Relaxed structures from a DFT study of an adlayer of Me-amd on Ru/Si-terminated CsCl-type RuSi(110)

They can include metastable forms and reference structures, such as a clean host or a free molecule. Learned potentials proposed many of the starting structures, and made any amorphous part.

A slab (32 C, 72 H, 16 N, 56 Ru and 56 Si atoms), relaxed in rev-vdW-DF2 with the first 56 atoms held:
232
Lattice="14.3579 0 0 -4.786 11.8446 0 0 0 25" pbc="T T F"
Si 3.59 0 6
Si 10.768 0 6
Ru 1.196 0.846 6
Ru 8.375 0.846 6
Si 5.982 1.692 6
Si 13.161 1.692 6
Ru 3.59 2.538 6
Ru 10.768 2.538 6
Si 1.196 3.384 6
Si 8.375 3.384 6
Ru -1.196 4.23 6
Ru 5.982 4.23 6
Si 3.59 5.076 6
Si 10.768 5.076 6
Ru 1.196 5.922 6
Ru 8.375 5.922 6
Si -1.196 6.768 6
Si 5.982 6.768 6
Ru 3.59 7.614 6
Ru 10.768 7.614 6
Si 1.197 8.46 6
Si 8.375 8.46 6
Ru -1.196 9.306 6
Ru 5.982 9.306 6
Si -3.59 10.152 6
Si 3.59 10.152 6
Ru 1.197 10.999 6
Ru 8.375 10.999 6
Si 0 0 8.072
Si 7.179 0 8.072
Ru 4.786 0.846 8.072
Ru 11.965 0.846 8.072
Si 2.393 1.692 8.072
Si 9.572 1.692 8.072
Ru 0 2.538 8.072
Ru 7.179 2.538 8.072
Si 4.786 3.384 8.072
Si 11.965 3.384 8.072
Ru 2.393 4.23 8.072
Ru 9.572 4.23 8.072
Si 0 5.076 8.072
Si 7.179 5.076 8.072
Ru -2.393 5.922 8.072
Ru 4.786 5.922 8.072
Si 2.393 6.768 8.072
Si 9.572 6.768 8.072
Ru 0 7.614 8.072
Ru 7.179 7.614 8.072
Si -2.393 8.46 8.072
Si 4.786 8.46 8.072
Ru 2.393 9.306 8.072
Ru 9.572 9.306 8.072
Si 0 10.152 8.072
Si 7.179 10.152 8.072
Ru -2.393 10.999 8.072
Ru 4.786 10.999 8.072
Ru 1.18 5.865 10.026
Ru 8.356 5.872 10.033
Ru 3.596 7.602 9.975
Ru 10.776 7.6 9.962
Ru -1.187 9.374 10.042
Ru 5.965 9.351 10.037
Ru 8.335 0.906 10.124
Ru 3.571 2.502 10.14
Ru -1.257 4.192 10.061
Ru 5.927 4.196 10.068
Si 8.431 8.457 10.149
Ru 8.417 10.994 10.097
Ru 1.157 0.896 10.155
Ru 10.776 2.46 10.168
Si 1.137 3.431 10.234
Si 8.331 3.435 10.227
Si 3.569 5.136 10.209
Si 10.74 5.136 10.215
Si -1.182 6.8 10.168
Si 6.003 6.807 10.181
Si 1.254 8.431 10.159
Si -3.525 10.129 10.183
Si 3.624 10.115 10.22
Ru 1.232 10.986 10.2
Si 5.953 1.718 10.259
Si 13.132 1.682 10.322
Si -1.176 11.832 10.277
Si 6.004 11.784 10.329
Si 7.131 0.184 12.126
Si 2.376 1.697 12.143
Si 9.573 1.699 12.136
Si 4.807 3.507 12.124
Si 12.015 3.579 12.129
Ru 4.817 6.049 12.124
Ru -2.397 6.08 12.123
Ru 0.056 7.654 12.053
Ru 7.299 7.722 12.072
Ru 2.616 9.026 12.13
Ru 9.838 9.088 12.108
Si 9.566 11.785 12.112
Ru 2.377 4.219 12.219
Ru 9.571 4.215 12.22
Ru 4.729 0.841 12.326
Ru -0.051 2.741 12.312
Ru 7.153 2.75 12.299
Ru -2.455 11.016 12.27
Ru 4.57 11.093 12.289
Ru 11.996 0.589 12.368
Si 0.149 10.138 12.458
Si 7.421 5.393 12.643
Si 0.168 5.33 12.705
Si 2.398 6.673 12.802
Si 5.183 8.683 12.762
Si 7.67 10.057 12.768
Si 9.625 6.733 12.893
Si -2.046 8.595 12.853
H 2.639 9.463 14.036
N 0.709 10.309 14.247
N 2.353 3.752 14.316
N 9.553 3.782 14.307
N 7.446 2.884 14.447
N -2.84 10.956 14.402
N 4.252 10.994 14.402
H 1.404 1.091 14.496
N 0.253 2.823 14.455
H 11.546 3.345 14.494
H 5.754 4.428 14.536
H 11.123 5.045 14.474
H 3.889 5.057 14.506
N 7.364 5.631 14.547
H 5.372 6.143 14.492
H 9.671 8.983 14.516
H -4.726 11.837 14.488
N 11.657 0.355 14.587
N 4.481 0.464 14.569
H 8.384 1.093 14.574
H 4.351 3.366 14.553
N 0.202 5.565 14.616
H 1.323 8.355 14.564
N 5.337 9.018 14.627
N 8.04 10.246 14.585
H 2.327 11.766 14.62
H 10.185 1.783 14.736
H 12.809 1.952 14.722
H 5.626 2.051 14.736
H -1.407 4.369 14.694
N 2.263 6.548 14.746
N -1.85 8.941 14.697
C 1.694 9.366 14.652
H -1.783 6.077 14.765
N 9.432 6.566 14.821
H 6.946 7.794 14.828
C 1.076 0.133 14.88
C 3.602 4.09 14.899
C 10.818 4.08 14.868
H -0.401 7.546 14.897
C 8.137 0.11 14.956
H 3.073 1.901 14.994
C 1.364 3.262 15.045
C 8.567 3.298 15.038
C 6.029 5.384 14.958
H 4.047 7.515 14.975
C -1.095 5.304 15.133
C 0.286 11.254 15.085
H 11.248 7.433 15.187
C -2.424 10.033 15.228
C 4.685 10.045 15.191
C 9.012 9.443 15.268
C 7.474 11.249 15.264
C 10.81 1.2 15.401
C -0.753 2.317 15.352
C 6.43 2.423 15.353
C 1.163 6.097 15.351
C 8.291 6.118 15.352
C 3.718 1.227 15.539
C 6.206 8.26 15.484
C 3.288 7.074 15.613
C -0.974 8.193 15.556
H 2.052 9.556 15.669
C 10.459 6.954 15.76
H 8.557 8.644 15.859
H 9.612 10.056 15.939
H 1.006 0.183 15.976
H -0.407 1.481 15.974
H 6.762 1.599 16.001
H 6.057 3.2 16.041
H 3.649 4.11 16.002
H 10.885 4.078 15.969
H 5.852 5.373 16.043
H 8.144 0.133 16.056
H 10.158 0.612 16.053
H 11.371 1.887 16.053
H -1.141 3.064 16.064
H 5.684 7.491 16.073
H -0.269 8.843 16.081
H 3.081 0.582 16.153
H 4.339 1.813 16.238
H -1.17 5.241 16.228
H 3.743 6.296 16.25
H 6.723 8.907 16.195
H 10.873 6.102 16.322
H -1.499 7.595 16.322
H 2.914 7.862 16.283
C 8.67 3.148 16.545
H 10.097 7.679 16.504
C 1.445 3.143 16.557
C 0.553 11.162 16.581
C 4.449 10.045 16.695
C -2.552 10.064 16.743
H 8.692 2.083 16.819
C 1.053 6.281 16.849
C 7.632 11.275 16.775
H 1.428 11.777 16.837
H 1.444 2.085 16.858
C 8.101 6.218 16.851
H 0.757 10.144 16.931
H 3.383 10.153 16.936
H 0.566 3.601 17.027
H 2.337 3.603 16.988
H 7.791 3.576 17.041
H 9.559 3.615 16.973
H 8.668 11.556 17.022
H 1.063 7.352 17.107
H -3.162 9.217 17.091
H -2.991 10.983 17.142
H 7.19 5.725 17.197
H 8.059 7.269 17.18
H 4.793 9.112 17.152
H -1.571 9.938 17.21
H 7.465 10.289 17.23
H 4.968 10.874 17.198
H -0.28 11.558 17.168
H 11.764 0.156 17.264
H 0.148 5.843 17.274
H 1.919 5.83 17.354
H 8.95 5.76 17.375

A slab (32 C, 72 H, 16 N, 56 Ru and 56 Si atoms), relaxed in rev-vdW-DF2 with the first 56 atoms held:
232
Lattice="14.3579 0 0 -4.786 11.8446 0 0 0 25" pbc="T T F"
Si 3.59 0 6
Si 10.768 0 6
Ru 1.196 0.846 6
Ru 8.375 0.846 6
Si 5.982 1.692 6
Si 13.161 1.692 6
Ru 3.59 2.538 6
Ru 10.768 2.538 6
Si 1.196 3.384 6
Si 8.375 3.384 6
Ru -1.196 4.23 6
Ru 5.982 4.23 6
Si 3.59 5.076 6
Si 10.768 5.076 6
Ru 1.196 5.922 6
Ru 8.375 5.922 6
Si -1.196 6.768 6
Si 5.982 6.768 6
Ru 3.59 7.614 6
Ru 10.768 7.614 6
Si 1.197 8.46 6
Si 8.375 8.46 6
Ru -1.196 9.306 6
Ru 5.982 9.306 6
Si -3.59 10.152 6
Si 3.59 10.152 6
Ru 1.197 10.999 6
Ru 8.375 10.999 6
Si 0 0 8.072
Si 7.179 0 8.072
Ru 4.786 0.846 8.072
Ru 11.965 0.846 8.072
Si 2.393 1.692 8.072
Si 9.572 1.692 8.072
Ru 0 2.538 8.072
Ru 7.179 2.538 8.072
Si 4.786 3.384 8.072
Si 11.965 3.384 8.072
Ru 2.393 4.23 8.072
Ru 9.572 4.23 8.072
Si 0 5.076 8.072
Si 7.179 5.076 8.072
Ru -2.393 5.922 8.072
Ru 4.786 5.922 8.072
Si 2.393 6.768 8.072
Si 9.572 6.768 8.072
Ru 0 7.614 8.072
Ru 7.179 7.614 8.072
Si -2.393 8.46 8.072
Si 4.786 8.46 8.072
Ru 2.393 9.306 8.072
Ru 9.572 9.306 8.072
Si 0 10.152 8.072
Si 7.179 10.152 8.072
Ru -2.393 10.999 8.072
Ru 4.786 10.999 8.072
Ru 1.181 5.864 10.025
Ru 8.357 5.873 10.03
Ru 3.598 7.602 9.974
Ru 10.779 7.602 9.97
Ru -1.192 9.378 10.049
Ru 5.97 9.356 10.038
Ru 1.158 0.89 10.149
Ru 8.334 0.897 10.128
Ru 3.569 2.501 10.136
Ru -1.254 4.186 10.062
Ru 5.93 4.191 10.066
Ru 8.407 10.998 10.118
Ru 10.764 2.47 10.155
Si 1.14 3.428 10.23
Si 8.329 3.434 10.225
Si 3.568 5.133 10.208
Si 10.74 5.133 10.211
Si -1.185 6.797 10.165
Si 6.001 6.805 10.18
Si 1.258 8.426 10.16
Si 8.431 8.452 10.151
Si -3.537 10.125 10.195
Si 3.627 10.104 10.235
Ru 1.236 10.972 10.209
Si 5.95 1.714 10.257
Si 13.132 1.69 10.293
Si -1.184 11.831 10.273
Si 5.986 11.791 10.306
Ru 0.052 7.651 12.046
Si 14.337 0 12.121
Si 7.139 0.182 12.127
Si 2.374 1.696 12.144
Si 9.57 1.698 12.137
Si 4.811 3.507 12.123
Si 12.006 3.545 12.127
Ru 4.819 6.036 12.121
Ru -2.384 6.055 12.117
Ru 7.275 7.71 12.068
Ru 2.634 8.996 12.145
Ru 9.798 9.107 12.109
Ru 2.375 4.213 12.216
Ru 9.564 4.215 12.214
Ru 11.956 0.672 12.339
Ru 4.723 0.836 12.315
Ru -0.041 2.724 12.309
Ru 7.155 2.74 12.3
Ru -2.481 11.03 12.279
Ru 4.587 11.076 12.3
Si 0.141 10.133 12.423
Si 0.17 5.325 12.7
Si 7.407 5.388 12.66
Si 7.543 10.101 12.654
Si 2.405 6.653 12.804
Si -2.058 8.594 12.837
Si 5.172 8.657 12.815
Si 9.632 6.722 12.859
H 2.668 9.504 13.985
N 0.715 10.296 14.206
N 2.367 3.749 14.31
N 9.548 3.781 14.3
N 7.444 2.874 14.448
N -2.849 10.957 14.407
N 4.254 10.994 14.426
N 4.481 0.446 14.525
N 11.648 0.423 14.54
N 0.267 2.819 14.459
H 4.365 3.348 14.533
H 11.538 3.341 14.5
H 3.915 5.042 14.485
H 11.121 5.041 14.452
H 1.357 8.345 14.488
N 7.931 10.268 14.47
H 1.292 1.062 14.553
H 8.366 1.088 14.584
H 5.773 4.418 14.587
N 0.196 5.558 14.611
N 7.381 5.622 14.568
H 5.388 6.128 14.582
C 1.714 9.36 14.586
H 9.582 11.734 14.566
H 2.321 11.751 14.623
H 5.643 2.002 14.742
H 12.809 1.979 14.748
H -1.417 4.366 14.691
H -1.785 6.078 14.728
N 2.256 6.532 14.749
H 8.532 8.331 14.679
N -1.839 8.95 14.688
N 5.31 9.004 14.688
H 9.85 9.469 14.727
H 10.13 1.788 14.755
N 9.47 6.521 14.798
C 1.027 0.081 14.93
H 3.049 1.862 14.947
C 3.622 4.078 14.883
C 10.812 4.084 14.86
H -0.336 7.608 14.863
H 6.804 7.655 14.925
C 8.125 0.106 14.969
C 1.382 3.256 15.043
C 8.562 3.302 15.035
C 6.058 5.367 15.016
H 4.05 7.467 14.981
C 0.279 11.234 15.046
C -1.106 5.307 15.117
H 11.276 7.422 15.115
C 8.814 9.307 15.052
C -2.452 10.015 15.224
C 4.672 10.049 15.229
C 7.455 11.284 15.184
C 10.798 1.225 15.393
C -0.736 2.328 15.367
C 6.436 2.397 15.358
C 1.153 6.085 15.35
C 8.329 6.104 15.352
C 3.705 1.197 15.492
C -0.944 8.211 15.537
C 3.282 7.045 15.62
C 6.143 8.231 15.569
H 2.08 9.527 15.604
C 10.483 6.986 15.714
H 0.993 0.102 16.029
H -0.398 1.48 15.979
H 6.789 1.588 16.013
H 11.349 1.931 16.032
H 6.043 3.17 16.04
H 3.676 4.099 15.986
H 10.876 4.104 15.961
H 8.113 0.132 16.069
H 3.081 0.544 16.108
H 10.193 0.606 16.061
H -1.1 3.079 16.088
H 5.916 5.34 16.106
H -0.279 8.873 16.103
H 8.769 9.305 16.149
H 4.318 1.79 16.191
H -1.193 5.261 16.212
H 5.584 7.548 16.229
H 6.755 8.87 16.212
H 10.894 6.176 16.34
H 3.721 6.264 16.263
H -1.452 7.554 16.262
H 2.92 7.847 16.281
H 10.115 7.765 16.396
C 8.662 3.173 16.544
C 0.469 11.129 16.548
C 1.477 3.129 16.553
C -2.735 10.032 16.72
C 4.418 10.077 16.731
C 7.654 11.306 16.691
H 1.465 2.068 16.847
H 8.691 2.112 16.835
C 1.04 6.265 16.848
C 8.157 6.269 16.847
H 5.764 0.182 16.928
H -3.802 9.848 16.909
H 1.053 10.255 16.852
H 8.725 11.224 16.918
H 0.608 3.594 17.035
H 2.377 3.576 16.979
H 7.779 3.605 17.03
H 9.547 3.653 16.967
H 3.344 10.126 16.958
H 12.083 0.392 17.141
H 1.049 7.335 17.109
H 8.148 7.336 17.118
H -0.491 11.074 17.071
H 7.236 5.819 17.224
H 4.813 9.183 17.222
H -2.173 9.25 17.239
H 7.155 10.47 17.202
H -2.497 10.992 17.198
H 4.875 10.954 17.213
H 0.135 5.824 17.27
H 1.905 5.812 17.353
H 8.999 5.814 17.383

A slab (56 Ru and 56 Si atoms), relaxed in rev-vdW-DF2 with the first 56 atoms held:
112
Lattice="14.3579 0 0 -4.786 11.8446 0 0 0 25" pbc="T T F"
Si 3.59 0 6
Si 10.768 0 6
Ru 1.196 0.846 6
Ru 8.375 0.846 6
Si 5.982 1.692 6
Si 13.161 1.692 6
Ru 3.59 2.538 6
Ru 10.768 2.538 6
Si 1.196 3.384 6
Si 8.375 3.384 6
Ru -1.196 4.23 6
Ru 5.982 4.23 6
Si 3.59 5.076 6
Si 10.768 5.076 6
Ru 1.196 5.922 6
Ru 8.375 5.922 6
Si -1.196 6.768 6
Si 5.982 6.768 6
Ru 3.59 7.614 6
Ru 10.768 7.614 6
Si 1.197 8.46 6
Si 8.375 8.46 6
Ru -1.196 9.306 6
Ru 5.982 9.306 6
Si -3.59 10.152 6
Si 3.59 10.152 6
Ru 1.197 10.999 6
Ru 8.375 10.999 6
Si 0 0 8.072
Si 7.179 0 8.072
Ru 4.786 0.846 8.072
Ru 11.965 0.846 8.072
Si 2.393 1.692 8.072
Si 9.572 1.692 8.072
Ru 0 2.538 8.072
Ru 7.179 2.538 8.072
Si 4.786 3.384 8.072
Si 11.965 3.384 8.072
Ru 2.393 4.23 8.072
Ru 9.572 4.23 8.072
Si 0 5.076 8.072
Si 7.179 5.076 8.072
Ru -2.393 5.922 8.072
Ru 4.786 5.922 8.072
Si 2.393 6.768 8.072
Si 9.572 6.768 8.072
Ru 0 7.614 8.072
Ru 7.179 7.614 8.072
Si -2.393 8.46 8.072
Si 4.786 8.46 8.072
Ru 2.393 9.306 8.072
Ru 9.572 9.306 8.072
Si 0 10.152 8.072
Si 7.179 10.152 8.072
Ru -2.393 10.999 8.072
Ru 4.786 10.999 8.072
Ru 1.197 0.846 10.086
Ru 8.375 0.846 10.086
Ru 3.589 2.538 10.086
Ru 10.768 2.538 10.086
Ru -1.196 4.23 10.086
Ru 5.983 4.23 10.086
Ru 1.196 5.922 10.086
Ru 8.375 5.922 10.086
Ru 3.589 7.614 10.086
Ru 10.768 7.615 10.086
Ru -1.196 9.306 10.086
Ru 5.982 9.306 10.086
Ru 1.196 10.999 10.086
Ru 8.375 10.999 10.086
Si 3.589 0 10.186
Si 10.768 0 10.186
Si 5.982 1.692 10.186
Si 13.161 1.692 10.186
Si 1.196 3.384 10.186
Si 8.376 3.384 10.186
Si 3.59 5.076 10.186
Si 10.768 5.076 10.186
Si -1.196 6.768 10.186
Si 5.982 6.768 10.186
Si 1.196 8.46 10.186
Si 8.375 8.46 10.186
Si -3.59 10.153 10.186
Si 3.59 10.153 10.186
Ru 4.785 0.847 12.124
Ru 11.964 0.847 12.124
Ru 0.001 2.537 12.124
Ru 7.179 2.538 12.124
Ru 2.392 4.231 12.124
Ru 9.572 4.231 12.124
Ru -2.393 5.923 12.124
Ru 4.786 5.922 12.124
Ru 0 7.614 12.124
Ru 7.179 7.614 12.124
Ru 2.393 9.307 12.124
Ru 9.571 9.308 12.124
Ru -2.392 10.997 12.124
Ru 4.786 10.998 12.124
Si 0 0 12.287
Si 7.179 0 12.287
Si 2.393 1.692 12.287
Si 9.572 1.692 12.287
Si 4.785 3.385 12.287
Si 11.966 3.385 12.287
Si -0.001 5.076 12.287
Si 7.179 5.076 12.286
Si 2.393 6.769 12.287
Si 9.572 6.769 12.287
Si -2.394 8.46 12.287
Si 4.786 8.46 12.287
Si 0 10.153 12.287
Si 7.179 10.153 12.287
